Relaxed structures: Fm-3m Au(111) on P21/m ZrSe3(001)

11 cells of Au(111) on 4 of ZrSe3(001), with [2-31] along [010]; the film is strained by +4.5% and −3.2% in the plane and −1.0% along its normal. The learned potential PET-MAD placed the film on the substrate, for up to three pairs of terminations. DFT then relaxed up to 6 Å on each side of the interface, with the rest of the substrate held and the rest of the film rigid, and the same atoms of each slab alone.

The interface (Au55Se72Zr24), relaxed in r2SCAN+rVV10:
151
Lattice="7.522 0 0 0 10.8353 0 0 0 50.4" pbc="T T F"
Se 0.933 2.155 6.63
Se 4.694 2.155 6.63
Se 0.942 5.233 6.605
Se 4.703 5.233 6.605
Se 0.933 7.573 6.63
Se 4.694 7.573 6.63
Se 0.942 10.65 6.605
Se 4.703 10.65 6.605
Zr 2.818 0.978 8.25
Zr 6.579 0.978 8.25
Zr 2.818 6.396 8.25
Zr 6.579 6.396 8.25
Se 2.821 3.69 9.237
Se 6.582 3.69 9.237
Se 2.821 9.107 9.237
Se 6.582 9.107 9.237
Se 0.939 0.977 10.233
Se 4.7 0.977 10.233
Se 0.939 6.395 10.233
Se 4.7 6.395 10.233
Zr 0.94 3.688 11.219
Zr 4.701 3.688 11.219
Zr 0.94 9.106 11.219
Zr 4.701 9.106 11.219
Se 2.821 2.49 12.823
Se 6.582 2.49 12.823
Se 2.821 7.908 12.823
Se 6.582 7.908 12.823
Se 2.821 4.844 12.88
Se 6.582 4.844 12.88
Se 2.821 10.261 12.88
Se 6.582 10.261 12.88
Se 0.94 1.056 16.06
Se 4.701 1.056 16.06
Se 0.94 3.41 16.117
Se 4.701 3.41 16.117
Se 0.94 6.474 16.06
Se 4.701 6.474 16.06
Se 0.94 8.828 16.117
Se 4.701 8.828 16.117
Zr 2.821 2.211 17.722
Zr 6.582 2.211 17.722
Zr 2.821 7.629 17.722
Zr 6.582 7.629 17.722
Se 2.821 4.924 18.694
Se 6.582 4.924 18.694
Se 2.821 10.342 18.694
Se 6.582 10.342 18.694
Se 0.94 2.209 19.71
Se 4.701 2.209 19.71
Se 0.94 7.627 19.71
Se 4.701 7.627 19.71
Zr 0.94 4.922 20.683
Zr 4.701 4.922 20.683
Zr 0.94 10.34 20.683
Zr 4.701 10.34 20.683
Se 2.821 0.66 22.345
Se 6.582 0.66 22.345
Se 2.821 3.724 22.287
Se 6.582 3.724 22.287
Se 2.821 6.078 22.345
Se 6.582 6.078 22.345
Se 2.821 9.141 22.287
Se 6.582 9.141 22.287
Se 0.94 2.29 25.524
Se 4.701 2.29 25.524
Se 0.94 7.708 25.524
Se 4.701 7.708 25.524
Se 0.94 4.644 25.581
Se 4.701 4.644 25.581
Se 0.94 10.062 25.581
Se 4.701 10.062 25.581
Zr 2.821 3.445 27.186
Zr 6.582 3.445 27.186
Zr 2.821 8.863 27.186
Zr 6.582 8.863 27.186
Se 2.821 0.742 28.187
Se 6.583 0.732 28.187
Se 2.835 6.159 28.201
Se 6.567 6.151 28.201
Se 0.935 3.439 29.157
Se 4.691 3.446 29.168
Se 0.946 8.864 29.156
Se 4.712 8.858 29.168
Zr 0.941 0.736 30.191
Zr 4.701 0.734 30.185
Zr 0.94 6.154 30.175
Zr 4.701 6.154 30.237
Se 6.542 2.044 31.696
Se 2.781 2.14 31.715
Se 6.576 4.746 31.69
Se 2.769 4.83 31.722
Se 6.633 7.475 31.725
Se 2.825 7.562 31.689
Se 6.627 10.162 31.713
Se 2.86 10.261 31.698
Au 3.302 0.18 34.265
Au 6.09 1.286 34.255
Au 1.312 2.21 34.3
Au 6.773 4.252 34.309
Au 1.986 5.113 34.289
Au 7.387 7.172 34.303
Au 2.605 8.041 34.304
Au 0.538 10.075 34.308
Au 4.048 3.179 34.388
Au 4.678 6.133 34.387
Au 5.312 9.082 34.38
Au 0.238 0.874 36.638
Au 0.921 3.827 36.631
Au 1.567 6.763 36.622
Au 2.268 9.723 36.621
Au 5.028 10.769 36.617
Au 2.957 1.817 36.655
Au 5.725 2.846 36.651
Au 3.641 4.803 36.689
Au 6.383 5.803 36.678
Au 4.309 7.774 36.684
Au 7.064 8.757 36.678
Au 1.953 0.528 38.981
Au 4.688 1.513 38.981
Au 7.424 2.498 38.981
Au 2.637 3.484 38.981
Au 5.372 4.469 38.981
Au 0.585 5.454 38.981
Au 3.321 6.439 38.981
Au 6.056 7.424 38.981
Au 1.269 8.409 38.981
Au 4.005 9.394 38.981
Au 6.74 10.379 38.981
Au 3.611 0.212 41.328
Au 6.346 1.197 41.328
Au 1.56 2.182 41.328
Au 4.295 3.167 41.328
Au 7.03 4.152 41.328
Au 2.244 5.137 41.328
Au 4.979 6.122 41.328
Au 0.192 7.107 41.328
Au 2.927 8.092 41.328
Au 5.663 9.077 41.328
Au 0.876 10.062 41.328
Au 0.491 0.88 43.727
Au 3.226 1.865 43.727
Au 5.961 2.85 43.727
Au 1.175 3.835 43.727
Au 3.91 4.82 43.727
Au 6.645 5.805 43.727
Au 1.858 6.79 43.727
Au 4.594 7.776 43.727
Au 7.329 8.761 43.727
Au 2.542 9.745 43.727
Au 5.277 10.731 43.727

The strained slab of Fm-3m Au(111) alone (Au55), relaxed in r2SCAN+rVV10:
55
Lattice="7.522 0 0 0 10.8353 0 0 0 23.04" pbc="T T F"
Au 3.261 0.228 6.807
Au 5.997 1.211 6.807
Au 1.21 2.199 6.807
Au 3.946 3.182 6.808
Au 6.681 4.168 6.807
Au 1.895 5.153 6.806
Au 4.631 6.139 6.806
Au 7.365 7.124 6.806
Au 2.578 8.107 6.805
Au 5.312 9.092 6.806
Au 0.526 10.077 6.806
Au 0.178 0.88 9.184
Au 2.913 1.864 9.185
Au 5.648 2.85 9.184
Au 0.862 3.835 9.184
Au 3.598 4.821 9.184
Au 6.333 5.806 9.184
Au 1.545 6.79 9.184
Au 4.28 7.775 9.184
Au 7.016 8.76 9.184
Au 2.229 9.744 9.184
Au 4.965 10.73 9.184
Au 1.879 0.549 11.521
Au 4.614 1.534 11.521
Au 7.35 2.519 11.521
Au 2.563 3.504 11.521
Au 5.298 4.489 11.521
Au 0.511 5.474 11.521
Au 3.247 6.459 11.521
Au 5.982 7.444 11.521
Au 1.195 8.429 11.521
Au 3.931 9.414 11.521
Au 6.666 10.399 11.521
Au 3.537 0.232 13.868
Au 6.272 1.217 13.868
Au 1.486 2.202 13.868
Au 4.221 3.187 13.868
Au 6.956 4.172 13.868
Au 2.17 5.157 13.868
Au 4.905 6.142 13.868
Au 0.118 7.127 13.868
Au 2.853 8.112 13.868
Au 5.589 9.097 13.868
Au 0.802 10.082 13.868
Au 0.417 0.901 16.266
Au 3.152 1.886 16.266
Au 5.887 2.871 16.266
Au 1.101 3.856 16.266
Au 3.836 4.841 16.266
Au 6.571 5.826 16.266
Au 1.784 6.811 16.266
Au 4.52 7.796 16.266
Au 7.255 8.781 16.266
Au 2.468 9.766 16.266
Au 5.204 10.751 16.266
